Relaxed point defects in CdZnSn2N4 (I-4)

Each is one defect in a periodic cell, named by the atoms that it adds and removes. Nearby atoms may have rearranged, and its site needn't be the most stable one. Unless it was free, the lattice is the bulk crystal's, which may come from another functional.

One Cd vacancy (Cd7N32Sn16Zn8, charge -1, atomic moments summing to 0.7 μB), loosely relaxed in r2SCAN+rVV10:
63
Lattice="-9.7698 0 0 0 -9.7698 0 -4.8849 -4.8849 9.6406" pbc="T T T"
N -3.582 -8.463 1.269
N -8.474 -8.412 1.337
N -6.194 -6.216 1.264
N -1.296 -6.186 1.273
N -8.475 -3.584 1.269
N -3.577 -3.559 1.261
N -1.302 -1.36 1.342
N -6.192 -1.31 1.273
Sn -7.361 -9.786 2.386
Sn -2.412 -9.752 2.388
Zn -9.78 -7.33 2.395
Zn -4.89 -7.348 2.394
Sn -7.328 -4.887 2.391
Sn -2.442 -4.884 2.394
Zn -9.757 -2.439 2.394
Zn -4.879 -2.426 2.391
N -3.742 -10.898 3.518
N -6.034 -8.64 3.52
N -8.631 -6.026 3.533
N -3.756 -6.032 3.515
N -10.908 -3.739 3.531
N -6.017 -3.737 3.515
N -8.636 -10.927 3.553
N -10.908 -8.608 3.553
Cd -2.448 -12.199 4.807
Sn -9.772 -9.769 4.827
Sn -4.887 -9.771 4.822
Cd -7.328 -7.339 4.81
Cd -2.461 -7.323 4.828
Sn -9.771 -4.885 4.821
Sn -4.886 -4.886 4.808
Cd -7.316 -2.45 4.825
N -10.924 -10.904 6.107
N -6.016 -10.927 6.102
N -8.62 -8.638 6.11
N -3.76 -8.621 6.105
N -10.919 -6.021 6.097
N -6.042 -6.027 6.074
N -8.623 -3.75 6.101
N -3.727 -3.747 6.074
Sn -9.761 -12.207 7.233
Zn -12.229 -9.756 7.23
Zn -7.31 -9.786 7.228
Sn -9.785 -7.334 7.235
Zn -12.245 -4.893 7.248
Zn -7.294 -4.88 7.249
Sn -4.903 -12.279 7.26
Sn -4.864 -7.263 7.263
N -11.074 -13.362 8.346
N -6.194 -13.399 8.349
N -13.359 -11.074 8.336
N -6.185 -8.464 8.337
N -8.473 -6.177 8.346
N -13.351 -6.135 8.349
N -8.459 -11.064 8.373
N -11.084 -8.477 8.377
Sn -7.277 -12.257 9.613
Sn -12.253 -12.248 9.609
Cd -9.769 -9.772 9.634
Cd -4.887 -9.77 9.615
Sn -12.267 -7.28 9.61
Sn -7.291 -7.291 9.609
Cd -9.774 -4.886 9.637

One Sn vacancy (Cd8N32Sn15Zn8, charge -2, atomic moments summing to 1.4 μB), loosely relaxed in r2SCAN+rVV10:
63
Lattice="-9.7698 0 0 0 -9.7698 0 -4.8849 -4.8849 9.6406" pbc="T T T"
Cd -0.009 -9.772 0.014
Sn -2.447 -7.354 0.015
Sn -7.331 -7.297 0.013
Cd -9.764 -4.874 0.027
N -3.617 -8.488 1.28
N -8.481 -8.45 1.283
N -6.172 -6.171 1.293
N -1.291 -6.207 1.286
N -8.464 -3.551 1.284
N -3.572 -3.587 1.282
N -6.184 -1.304 1.278
N -1.299 -1.311 1.291
Sn -7.338 -9.764 2.409
Sn -2.447 -9.776 2.416
Zn -9.768 -7.326 2.442
Zn -4.89 -7.325 2.408
Sn -7.333 -4.87 2.419
Sn -2.421 -4.89 2.428
Zn -9.769 -2.434 2.402
Zn -4.878 -2.445 2.391
N -8.656 -10.908 3.517
N -3.76 -10.918 3.54
N -10.912 -8.635 3.545
N -6.041 -8.6 3.532
N -3.739 -6.055 3.522
N -8.64 -6.007 3.546
N -10.867 -3.732 3.506
N -6.008 -3.733 3.537
Sn -4.912 -9.763 4.807
Sn -4.85 -4.891 4.803
Cd -2.427 -2.473 4.787
Cd -7.34 -2.428 4.793
Sn -9.761 -9.743 4.863
Cd -12.136 -7.324 4.907
Cd -7.398 -7.301 4.881
Sn -9.82 -4.932 4.89
N -8.452 -8.774 6.046
N -10.935 -10.93 6.086
N -6.03 -10.921 6.09
N -3.761 -8.645 6.087
N -6.006 -6.014 6.081
N -11.04 -5.929 6.092
N -8.606 -3.728 6.085
N -3.751 -3.724 6.093
Sn -9.769 -12.217 7.222
Sn -4.891 -12.212 7.22
Zn -12.238 -9.79 7.2
Sn -4.881 -7.326 7.224
Zn -12.2 -4.875 7.215
Zn -7.307 -4.873 7.196
Zn -7.315 -9.794 7.25
N -6.178 -13.353 8.364
N -11.095 -13.319 8.371
N -13.379 -11.066 8.366
N -8.453 -11.096 8.373
N -6.169 -8.484 8.367
N -13.37 -6.162 8.364
N -8.31 -5.996 8.443
N -11.228 -8.682 8.454
Cd -9.734 -9.741 9.6
Sn -12.194 -7.316 9.6
Sn -7.335 -7.331 9.616
Cd -9.81 -4.925 9.567

One Sn vacancy (Cd8N32Sn15Zn8, charge -3, atomic moments summing to 0.7 μB), loosely relaxed in r2SCAN+rVV10:
63
Lattice="-9.7698 0 0 0 -9.7698 0 -4.8849 -4.8849 9.6406" pbc="T T T"
Sn -2.45 -7.361 0.021
Sn -7.322 -7.293 0.015
Cd -9.751 -4.867 0.031
Cd -0.027 -0.009 0.016
N -8.479 -8.452 1.281
N -3.622 -8.48 1.292
N -6.165 -6.17 1.297
N -1.287 -6.206 1.287
N -3.563 -3.575 1.272
N -8.461 -3.543 1.301
N -6.185 -1.3 1.273
N -1.288 -1.323 1.314
Sn -7.332 -9.764 2.406
Sn -2.447 -9.779 2.403
Zn -9.766 -7.328 2.445
Zn -4.888 -7.322 2.413
Sn -7.329 -4.87 2.416
Sn -2.422 -4.881 2.412
Zn -9.766 -2.435 2.41
Zn -4.875 -2.444 2.376
N -8.646 -10.908 3.521
N -3.764 -10.915 3.539
N -10.913 -8.639 3.548
N -6.051 -8.591 3.542
N -3.734 -6.045 3.52
N -10.869 -3.735 3.509
N -6.005 -3.73 3.537
N -8.636 -6.008 3.551
Cd -7.337 -12.196 4.796
Sn -4.914 -9.757 4.806
Sn -4.848 -4.89 4.804
Cd -2.431 -2.474 4.781
Sn -9.763 -9.751 4.866
Cd -12.132 -7.324 4.911
Cd -7.418 -7.302 4.92
Sn -9.815 -4.928 4.893
N -10.939 -10.943 6.085
N -6.027 -10.916 6.093
N -8.471 -8.787 6.064
N -3.762 -8.644 6.086
N -5.997 -6.014 6.082
N -11.051 -5.916 6.086
N -8.601 -3.723 6.086
N -3.755 -3.717 6.093
Sn -9.766 -12.219 7.229
Sn -4.892 -12.206 7.229
Zn -12.236 -9.789 7.21
Sn -4.883 -7.329 7.233
Zn -12.204 -4.875 7.22
Zn -7.321 -4.894 7.224
Zn -7.314 -9.784 7.264
N -11.089 -13.322 8.378
N -6.171 -13.338 8.366
N -13.38 -11.075 8.372
N -8.455 -11.097 8.382
N -11.231 -8.673 8.433
N -6.16 -8.485 8.383
N -13.373 -6.163 8.374
N -8.349 -6.064 8.363
Cd -9.771 -4.973 9.513
Cd -9.741 -9.703 9.572
Sn -12.176 -7.339 9.586
Sn -7.363 -7.278 9.58

One Sn vacancy (Cd8N32Sn15Zn8, charge -1, atomic moments summing to 2.1 μB), loosely relaxed in r2SCAN+rVV10:
63
Lattice="-9.7698 0 0 0 -9.7698 0 -4.8849 -4.8849 9.6406" pbc="T T T"
Cd -9.778 -9.779 0.021
Sn -2.446 -7.355 0.015
Sn -7.324 -7.3 0.022
Cd -9.763 -4.875 0.021
N -8.476 -8.458 1.287
N -3.614 -8.481 1.287
N -6.157 -6.179 1.297
N -1.289 -6.208 1.286
N -8.473 -3.556 1.295
N -3.579 -3.583 1.281
N -6.189 -1.306 1.287
N -1.298 -1.322 1.294
Sn -7.335 -9.769 2.416
Sn -2.449 -9.782 2.405
Zn -9.767 -7.333 2.427
Zn -4.882 -7.33 2.418
Sn -7.318 -4.87 2.405
Sn -2.432 -4.892 2.405
Zn -9.771 -2.437 2.404
Zn -4.879 -2.443 2.393
N -8.65 -10.918 3.532
N -3.761 -10.915 3.538
N -10.906 -8.639 3.538
N -6.039 -8.605 3.544
N -8.629 -6.021 3.534
N -3.725 -6.046 3.543
N -10.892 -3.74 3.521
N -6.009 -3.733 3.539
Cd -7.328 -12.201 4.804
Sn -9.777 -9.766 4.85
Sn -4.909 -9.771 4.814
Sn -9.746 -4.873 4.826
Sn -4.863 -4.885 4.81
Cd -2.439 -2.452 4.792
Cd -12.184 -7.378 4.857
Cd -7.365 -7.293 4.868
N -8.433 -8.786 6.014
N -11.136 -5.836 5.975
N -10.935 -10.93 6.096
N -6.023 -10.928 6.102
N -3.763 -8.648 6.099
N -6.004 -6.012 6.091
N -8.608 -3.733 6.104
N -3.743 -3.728 6.095
Sn -9.77 -12.211 7.238
Sn -4.883 -12.215 7.238
Zn -12.231 -9.782 7.213
Sn -4.884 -7.327 7.235
Zn -7.3 -4.882 7.211
Zn -7.305 -9.8 7.26
Zn -12.237 -4.843 7.265
N -6.175 -13.36 8.368
N -11.09 -13.329 8.377
N -13.366 -11.068 8.372
N -8.451 -11.093 8.373
N -11.208 -8.65 8.434
N -6.175 -8.481 8.371
N -13.361 -6.168 8.369
N -8.337 -6.006 8.43
Cd -9.742 -9.733 9.591
Sn -12.189 -7.331 9.611
Sn -7.349 -7.323 9.611
Cd -9.804 -4.928 9.59

One interstitial N atom (Cd8N33Sn16Zn8, charge +1, atomic moments summing to 1.5 μB), loosely relaxed in r2SCAN+rVV10:
65
Lattice="-9.7698 0 0 0 -9.7698 0 -4.8849 -4.8849 9.6406" pbc="T T T"
Cd -0.029 -9.778 0.02
Sn -2.473 -2.422 0.007
N -8.057 -3.719 1.139
N -6.125 -6.248 1.248
N -9.321 -3.481 1.243
N -8.496 -8.453 1.272
N -3.649 -8.44 1.273
N -1.338 -6.209 1.279
N -3.615 -3.575 1.276
N -6.166 -1.279 1.289
N -1.411 -1.213 1.288
Sn -7.358 -9.761 2.399
Sn -2.529 -9.705 2.432
Zn -4.887 -7.356 2.427
Zn -9.801 -7.323 2.385
Sn -2.471 -4.884 2.399
Zn -4.88 -2.433 2.411
Sn -7.167 -5.046 2.512
Zn -10.086 -2.238 2.618
N -8.673 -10.913 3.527
N -10.936 -8.597 3.531
N -6.057 -8.627 3.539
N -8.666 -6.014 3.514
N -3.766 -6.039 3.535
N -3.797 -10.893 3.553
N -11.012 -3.729 3.605
N -5.993 -3.735 3.559
Sn -4.929 -9.758 4.842
Sn -9.8 -9.742 4.81
Cd -7.331 -7.317 4.814
Cd -2.459 -7.316 4.833
Sn -9.789 -4.855 4.811
Sn -4.859 -4.891 4.844
Cd -7.347 -2.44 4.792
Cd -2.513 -12.164 4.862
N -10.929 -10.89 6.092
N -6.062 -10.921 6.109
N -8.611 -8.633 6.057
N -3.76 -8.626 6.111
N -10.918 -6.014 6.085
N -6.05 -6.006 6.096
N -3.74 -3.754 6.124
N -8.628 -3.737 6.089
Sn -9.783 -12.204 7.209
Sn -4.916 -12.242 7.221
Zn -12.219 -9.757 7.205
Zn -7.374 -9.777 7.192
Sn -9.718 -7.304 7.166
Sn -4.911 -7.317 7.222
Zn -12.204 -4.87 7.203
Zn -7.338 -4.869 7.218
N -11.09 -13.353 8.335
N -13.346 -11.075 8.323
N -8.479 -11.063 8.339
N -11.017 -8.468 8.277
N -6.271 -8.432 8.303
N -13.372 -6.16 8.349
N -8.474 -6.158 8.347
N -6.212 -13.367 8.371
Cd -5.106 -9.947 9.389
Sn -12.039 -7.201 9.483
Cd -9.765 -14.62 9.606
Sn -12.224 -12.22 9.624
Sn -7.375 -12.227 9.631
Cd -9.77 -9.765 9.61

One interstitial N atom (Cd8N33Sn16Zn8, charge +3), loosely relaxed in r2SCAN+rVV10:
65
Lattice="-9.7698 0 0 0 -9.7698 0 -4.8849 -4.8849 9.6406" pbc="T T T"
Sn -7.303 -7.3 0.032
Sn -7.333 -2.428 0.006
Cd -4.922 -0.036 0.029
Sn -2.319 -7.898 0.114
Cd -9.643 -0.068 0.066
Cd -5.067 -4.644 0.189
N -2.073 -5.796 0.437
N -8.424 -8.464 1.311
N -6.145 -6.185 1.318
N -8.481 -3.593 1.278
N -3.649 -3.364 1.28
N -6.198 -1.309 1.302
N -1.262 -1.284 1.312
N -3.589 -8.624 1.466
Zn -4.866 -7.331 2.444
Sn -7.328 -4.872 2.428
Sn -2.559 -4.705 2.356
Zn -9.724 -2.424 2.407
Sn -7.287 -9.788 2.458
Zn -4.93 -2.355 2.478
Sn -2.405 -9.905 2.577
Zn -9.5 -7.56 2.68
N -8.646 -6.022 3.527
N -3.7 -5.99 3.466
N -10.891 -3.747 3.458
N -6.031 -3.715 3.54
N -8.621 -10.914 3.569
N -10.878 -8.637 3.593
N -5.993 -8.623 3.568
N -3.763 -10.969 3.67
Cd -7.299 -12.189 4.849
Cd -7.29 -7.303 4.813
Cd -2.436 -7.292 4.795
Sn -9.793 -4.883 4.795
Sn -4.849 -4.84 4.785
Sn -9.718 -9.781 4.885
Sn -4.869 -9.746 4.885
Cd -12.173 -2.485 4.852
N -5.991 -5.996 6.029
N -10.926 -10.885 6.132
N -8.602 -8.596 6.139
N -3.7 -8.591 6.114
N -10.922 -5.997 6.087
N -8.628 -3.737 6.082
N -3.712 -3.746 6.113
N -6.048 -10.875 6.18
Zn -7.109 -9.45 7.102
Zn -7.32 -4.929 7.127
Sn -9.854 -12.273 7.172
Sn -4.854 -12.21 7.237
Zn -12.224 -9.741 7.245
Sn -9.776 -7.278 7.231
Sn -4.796 -7.207 7.194
Zn -12.177 -4.859 7.233
N -6.071 -13.53 8.288
N -11.085 -8.442 8.334
N -8.466 -6.105 8.33
N -11.062 -13.349 8.407
N -13.354 -11.064 8.396
N -6.099 -8.293 8.352
N -13.269 -6.129 8.356
N -8.413 -11.51 8.582
N -7.862 -10.412 9.082
Cd -4.844 -9.673 9.546
Sn -7.311 -7.217 9.614

One interstitial N atom (Cd8N33Sn16Zn8, charge -3), loosely relaxed in r2SCAN+rVV10:
65
Lattice="-9.7698 0 0 0 -9.7698 0 -4.8849 -4.8849 9.6406" pbc="T T T"
Sn -2.458 -7.374 0.014
Sn -7.325 -7.337 0.013
Sn -7.257 -2.453 0.003
Sn -2.372 -2.536 0.076
N -1.089 -3.653 1.168
N -1.407 -1.042 1.23
N -8.468 -8.464 1.292
N -3.716 -8.434 1.267
N -1.312 -6.387 1.327
N -6.175 -6.231 1.296
N -8.262 -3.606 1.29
N -3.825 -3.534 1.28
N -6.177 -1.232 1.275
Sn -2.344 -4.773 2.296
Zn -9.854 -2.504 2.348
Sn -7.342 -9.768 2.424
Sn -2.518 -9.664 2.419
Zn -9.765 -7.354 2.438
Zn -4.879 -7.287 2.442
Sn -7.265 -4.899 2.444
Zn -4.945 -2.405 2.421
N -8.687 -10.954 3.489
N -3.697 -5.972 3.487
N -3.777 -10.88 3.552
N -10.94 -8.604 3.59
N -6.04 -8.607 3.56
N -8.622 -6.028 3.564
N -6.015 -3.719 3.604
N -10.965 -3.736 3.792
Sn -9.811 -9.804 4.792
Sn -4.9 -9.75 4.839
Cd -2.438 -7.25 4.809
Sn -4.819 -4.862 4.801
Cd -7.382 -2.455 4.801
Cd -2.501 -12.162 4.87
Cd -7.319 -7.317 4.86
Sn -9.76 -4.902 4.879
N -8.64 -8.676 6.044
N -6.037 -10.952 6.064
N -10.913 -10.906 6.138
N -3.698 -8.62 6.071
N -5.985 -5.988 6.064
N -10.884 -6.056 6.163
N -8.591 -3.773 6.153
N -3.726 -3.758 6.158
Sn -9.769 -12.233 7.232
Sn -4.907 -12.227 7.231
Zn -12.209 -9.751 7.217
Zn -7.346 -9.81 7.171
Sn -9.709 -7.372 7.241
Sn -4.879 -7.328 7.205
Zn -12.195 -4.91 7.248
Zn -7.294 -4.938 7.241
N -6.266 -8.462 8.113
N -6.203 -13.374 8.339
N -13.339 -11.083 8.342
N -8.459 -11.091 8.349
N -11.058 -8.489 8.321
N -11.081 -13.364 8.365
N -13.33 -6.205 8.368
N -8.413 -6.231 8.366
Cd -9.785 -9.801 9.633
Cd -4.872 -9.811 9.566
Cd -14.638 -4.877 9.625
Cd -9.732 -4.928 9.593

One interstitial N atom (Cd8N33Sn16Zn8, charge +2, atomic moments summing to 0.7 μB), loosely relaxed in r2SCAN+rVV10:
65
Lattice="-9.7698 0 0 0 -9.7698 0 -4.8849 -4.8849 9.6406" pbc="T T T"
Cd -0.035 -9.765 0.019
Sn -2.474 -2.423 0.013
N -6.137 -6.234 1.235
N -8.126 -3.644 1.184
N -9.306 -3.501 1.219
N -8.5 -8.451 1.273
N -3.635 -8.44 1.279
N -1.322 -6.196 1.271
N -3.612 -3.574 1.278
N -6.185 -1.303 1.301
N -1.384 -1.233 1.297
Sn -7.37 -9.761 2.401
Sn -2.517 -9.708 2.44
Zn -4.883 -7.359 2.423
Zn -9.806 -7.327 2.384
Sn -2.473 -4.886 2.393
Zn -4.872 -2.442 2.411
Sn -7.138 -5.101 2.574
Zn -10.129 -2.216 2.675
N -8.679 -10.924 3.527
N -3.796 -10.898 3.543
N -10.929 -8.596 3.534
N -6.057 -8.629 3.528
N -8.679 -6.022 3.521
N -3.768 -6.038 3.529
N -10.991 -3.734 3.592
N -6.002 -3.73 3.559
Cd -7.349 -12.204 4.809
Sn -4.926 -9.759 4.834
Sn -9.802 -9.742 4.819
Cd -7.331 -7.334 4.82
Cd -2.456 -7.315 4.829
Sn -9.784 -4.856 4.828
Sn -4.857 -4.894 4.846
Cd -2.512 -12.163 4.858
N -10.928 -10.898 6.093
N -6.06 -10.911 6.11
N -8.604 -8.642 6.067
N -3.758 -8.627 6.102
N -10.921 -6.016 6.092
N -6.061 -6.005 6.09
N -3.734 -3.751 6.11
N -8.625 -3.735 6.098
Sn -9.782 -12.203 7.22
Sn -4.917 -12.247 7.205
Zn -12.224 -9.765 7.189
Zn -7.374 -9.779 7.197
Sn -9.712 -7.308 7.163
Sn -4.911 -7.315 7.201
Zn -12.203 -4.853 7.193
Zn -7.34 -4.868 7.22
N -11.084 -13.362 8.343
N -13.343 -11.083 8.316
N -8.48 -11.055 8.345
N -11.027 -8.478 8.276
N -6.249 -8.427 8.321
N -13.391 -6.138 8.33
N -6.212 -13.364 8.366
N -8.474 -6.162 8.354
Cd -5.13 -9.982 9.338
Sn -12.003 -7.127 9.412
Cd -9.756 -14.619 9.62
Sn -12.227 -12.231 9.619
Sn -7.374 -12.224 9.628
Cd -9.763 -9.755 9.611

One interstitial Sn atom (Cd8N32Sn17Zn8, charge +4), loosely relaxed in r2SCAN+rVV10:
65
Lattice="-9.7698 0 0 0 -9.7698 0 -4.8849 -4.8849 9.6406" pbc="T T T"
Cd -4.903 -9.707 0.029
Sn -7.366 -7.316 0.044
Sn -7.237 -2.388 0.009
Cd -9.794 -9.75 0.109
Sn -2.59 -2.304 0.177
Sn -9.995 -4.41 1.056
N -3.568 -8.374 1.244
N -6.133 -6.195 1.25
N -8.5 -8.437 1.336
N -1.35 -6.11 1.304
N -3.717 -3.581 1.323
N -6.152 -1.273 1.336
N -8.276 -3.507 1.439
N -1.377 -1.184 1.401
Sn -7.324 -9.736 2.428
Zn -4.93 -7.383 2.372
Sn -2.502 -9.619 2.474
Zn -9.75 -7.343 2.476
Sn -2.731 -4.951 2.487
Sn -7.147 -4.931 2.485
Zn -4.914 -2.384 2.488
Zn -9.846 -2.103 2.593
N -10.841 -3.846 3.23
N -8.59 -6.012 3.492
N -3.746 -10.856 3.569
N -8.606 -10.82 3.639
N -6.035 -8.602 3.561
N -10.959 -8.502 3.6
N -3.851 -6.178 3.621
N -5.962 -3.727 3.632
Cd -2.419 -2.447 4.707
Sn -9.845 -9.692 4.83
Sn -4.906 -9.739 4.825
Cd -7.317 -7.317 4.84
Sn -9.771 -4.912 4.753
Cd -7.381 -2.5 4.798
Sn -4.918 -4.967 4.879
Cd -12.283 -7.357 4.978
N -3.581 -3.875 5.988
N -5.98 -11.014 6.113
N -10.956 -10.923 6.056
N -8.628 -8.607 6.097
N -10.892 -6.026 6.073
N -8.689 -3.76 6.076
N -6.09 -6.017 6.21
N -3.896 -8.641 6.298
Zn -7.684 -10.106 6.877
Sn -4.775 -12.5 7.164
Sn -9.863 -12.26 7.21
Zn -12.171 -9.801 7.238
Sn -9.763 -7.309 7.243
Zn -12.094 -4.892 7.249
Zn -7.419 -4.866 7.247
Sn -4.822 -7.097 7.393
Cd -5.315 -9.891 7.94
N -6.182 -13.422 8.339
N -13.371 -11.17 8.299
N -8.509 -11.114 8.317
N -11.096 -8.462 8.33
N -11.113 -13.338 8.406
N -8.491 -6.165 8.391
N -13.247 -6.029 8.461
N -5.829 -8.164 9.027
Sn -7.299 -12.211 9.562
Cd -9.782 -9.774 9.564

One interstitial Sn atom (Cd8N32Sn17Zn8, charge +2), loosely relaxed in r2SCAN+rVV10:
65
Lattice="-9.7698 0 0 0 -9.7698 0 -4.8849 -4.8849 9.6406" pbc="T T T"
Cd -9.767 -9.771 0.028
Cd -4.879 -9.775 0.016
Sn -7.348 -2.434 0.047
Sn -2.41 -7.344 0.053
N -8.47 -8.466 1.277
N -3.569 -8.489 1.31
N -1.186 -6.219 1.276
N -8.574 -3.556 1.276
N -6.193 -1.29 1.312
N -1.295 -1.306 1.281
N -6.376 -6.292 1.469
N -3.385 -3.486 1.465
Sn -4.882 -4.886 1.814
Sn -7.362 -9.753 2.428
Sn -2.405 -9.792 2.434
Zn -9.777 -7.433 2.428
Zn -9.757 -2.339 2.425
Zn -4.914 -7.615 2.454
Sn -7.692 -4.947 2.467
Sn -2.071 -4.833 2.47
Zn -4.845 -2.157 2.451
N -3.759 -5.863 3.374
N -6.007 -3.914 3.38
N -8.62 -10.901 3.58
N -3.699 -10.878 3.622
N -6.067 -8.671 3.616
N -10.914 -8.642 3.582
N -8.777 -6.148 3.664
N -10.756 -3.626 3.662
Cd -2.459 -7.321 4.784
Cd -7.293 -2.457 4.761
Cd -12.201 -12.198 4.888
Sn -9.764 -9.772 4.871
Sn -4.886 -9.774 4.875
Cd -7.331 -7.349 4.885
Sn -9.76 -4.881 4.933
Sn -4.878 -4.89 4.912
N -6.034 -10.957 6.084
N -3.742 -8.59 6.082
N -11.026 -5.965 6.097
N -6.027 -6.042 6.13
N -8.498 -3.788 6.095
N -3.737 -3.735 6.133
N -10.873 -10.918 6.18
N -8.661 -8.625 6.183
Sn -9.721 -12.323 7.191
Zn -12.276 -9.775 7.165
Zn -7.262 -9.772 7.173
Sn -9.808 -7.21 7.185
Sn -4.911 -12.226 7.26
Sn -4.856 -7.319 7.262
Zn -12.258 -4.878 7.291
Zn -7.273 -4.891 7.283
N -8.348 -11.187 8.276
N -13.33 -11.072 8.328
N -6.202 -8.48 8.333
N -11.192 -8.348 8.251
N -11.047 -13.382 8.366
N -6.178 -13.371 8.408
N -13.356 -6.174 8.41
N -8.474 -6.16 8.362
Cd -9.766 -9.76 8.791
Cd -4.878 -9.775 9.542
Sn -12.229 -12.246 9.602
Sn -7.298 -7.298 9.603

One interstitial Sn atom (Cd8N32Sn17Zn8, charge +3, atomic moments summing to 0.7 μB), loosely relaxed in r2SCAN+rVV10:
65
Lattice="-9.7698 0 0 0 -9.7698 0 -4.8849 -4.8849 9.6406" pbc="T T T"
Cd -9.769 -9.771 0.034
Cd -4.88 -9.774 0.019
Sn -2.405 -7.349 0.058
Sn -7.357 -2.426 0.052
N -8.46 -8.457 1.276
N -3.566 -8.492 1.314
N -1.182 -6.219 1.277
N -8.579 -3.556 1.274
N -6.196 -1.288 1.314
N -1.306 -1.316 1.28
N -6.36 -6.276 1.458
N -3.401 -3.505 1.454
Sn -4.883 -4.887 1.819
Sn -2.406 -9.796 2.438
Sn -7.358 -9.749 2.433
Zn -9.773 -7.434 2.429
Zn -9.76 -2.34 2.426
Zn -4.904 -7.622 2.464
Sn -7.694 -4.937 2.469
Sn -2.069 -4.839 2.472
Zn -4.855 -2.153 2.461
N -3.758 -5.866 3.37
N -6.007 -3.909 3.374
N -8.623 -10.898 3.574
N -3.702 -10.88 3.624
N -6.065 -8.666 3.621
N -10.91 -8.645 3.578
N -8.771 -6.143 3.66
N -10.764 -3.626 3.661
Cd -2.456 -7.327 4.78
Cd -7.298 -2.45 4.763
Cd -12.2 -12.194 4.896
Sn -9.764 -9.773 4.872
Sn -4.885 -9.772 4.879
Cd -7.335 -7.35 4.89
Sn -9.762 -4.881 4.931
Sn -4.878 -4.889 4.906
N -6.032 -10.96 6.084
N -3.738 -8.588 6.085
N -11.027 -5.969 6.093
N -6.025 -6.041 6.124
N -8.496 -3.792 6.092
N -3.738 -3.738 6.13
N -10.866 -10.919 6.186
N -8.663 -8.628 6.189
Sn -9.715 -12.329 7.194
Zn -12.276 -9.773 7.168
Zn -7.258 -9.776 7.174
Sn -9.81 -7.208 7.188
Sn -4.909 -12.229 7.262
Sn -4.856 -7.316 7.262
Zn -12.257 -4.879 7.289
Zn -7.27 -4.892 7.281
N -8.348 -11.188 8.29
N -13.33 -11.07 8.329
N -6.203 -8.476 8.33
N -11.192 -8.345 8.269
N -11.046 -13.384 8.363
N -6.177 -13.372 8.409
N -13.36 -6.168 8.41
N -8.478 -6.155 8.361
Cd -9.77 -9.764 8.751
Cd -4.881 -9.775 9.536
Sn -12.224 -12.244 9.595
Sn -7.306 -7.3 9.595

N in place of one Cd atom (Cd7N33Sn16Zn8, charge +1), loosely relaxed in r2SCAN+rVV10:
64
Lattice="-9.7698 0 0 0 -9.7698 0 -4.8849 -4.8849 9.6406" pbc="T T T"
Cd -0.027 -4.891 0
Sn -2.402 -2.429 0.007
Cd -4.896 -0.019 0.005
Sn -2.459 -7.335 0.142
N -9.838 -8.636 0.569
N -8.542 -8.624 0.776
N -3.652 -3.572 1.228
N -6.235 -1.31 1.24
N -3.591 -8.53 1.33
N -6.194 -6.29 1.263
N -1.365 -6.097 1.344
N -8.48 -3.61 1.265
N -1.264 -1.363 1.286
Sn -7.431 -9.833 2.339
Sn -2.381 -9.854 2.389
Zn -4.899 -7.382 2.427
Sn -7.336 -4.925 2.355
Sn -2.528 -4.798 2.44
Zn -9.788 -2.468 2.358
Zn -4.914 -2.434 2.367
Zn -10.043 -7.182 2.604
N -8.675 -10.937 3.525
N -3.773 -10.939 3.523
N -6.115 -8.685 3.472
N -8.646 -6.075 3.5
N -3.792 -6.037 3.531
N -6.039 -3.771 3.486
N -10.936 -8.645 3.579
N -10.924 -3.73 3.559
Cd -2.441 -12.185 4.818
Sn -9.755 -9.77 4.833
Sn -4.931 -9.812 4.792
Cd -7.335 -7.377 4.79
Cd -2.503 -7.33 4.831
Sn -9.792 -4.91 4.79
Sn -4.913 -4.877 4.809
Cd -7.301 -2.45 4.756
N -8.562 -3.795 6.043
N -6.021 -11 6.145
N -10.878 -10.925 6.108
N -8.592 -8.667 6.128
N -3.808 -8.643 6.059
N -10.898 -6.064 6.08
N -6.044 -6.039 6.082
N -3.719 -3.782 6.093
Zn -7.517 -5.175 7.009
Sn -9.691 -12.249 7.172
Sn -4.728 -12.196 7.244
Zn -7.281 -9.796 7.244
Zn -12.186 -9.695 7.151
Sn -9.785 -7.375 7.237
Zn -12.216 -4.951 7.228
Sn -4.878 -7.307 7.266
N -11.004 -13.393 8.264
N -8.359 -11.177 8.348
N -13.28 -10.937 8.307
N -6.2 -8.485 8.345
N -13.354 -6.159 8.325
N -11.071 -8.509 8.371
N -8.485 -6.204 8.366
N -5.518 -13.16 9.077
Sn -12.105 -12.153 9.437
Cd -9.747 -9.818 9.602
Sn -12.281 -7.325 9.59
